Relaxed point defects in ZrCuAl5 (P4/mmm)

Each is one defect in a periodic cell, named by the atoms that it adds and removes. Nearby atoms may have rearranged, and its site needn't be the most stable one. Unless it was free, the lattice is the bulk crystal's, which may come from another functional.

One interstitial He atom (Al10Cu2HeZr2), relaxed in r2SCAN with the lattice free:
15
Lattice="-4.2664 -4.2664 -0.0003 -8.5328 0 -0.0006 21.3324 -0.0001 -6.5474" pbc="T T T"
Al 6.483 -4.172 -4.784
Al 8.482 -2.173 -4.784
Al 13.017 -2.173 -4.784
Al 15.016 -0.173 -4.784
He 2.217 -2.172 -3.45
Cu 4.35 -0.039 -3.447
Cu 8.616 -0.039 -3.446
Al -2.05 -4.173 -2.109
Al -0.05 -2.172 -2.109
Al 4.483 -2.173 -2.109
Al 6.483 -0.172 -2.109
Al -6.316 -2.172 -0.242
Zr -4.183 -0.039 -0.173
Zr 0.083 -0.039 -0.172
Al -2.05 -2.173 -0.105
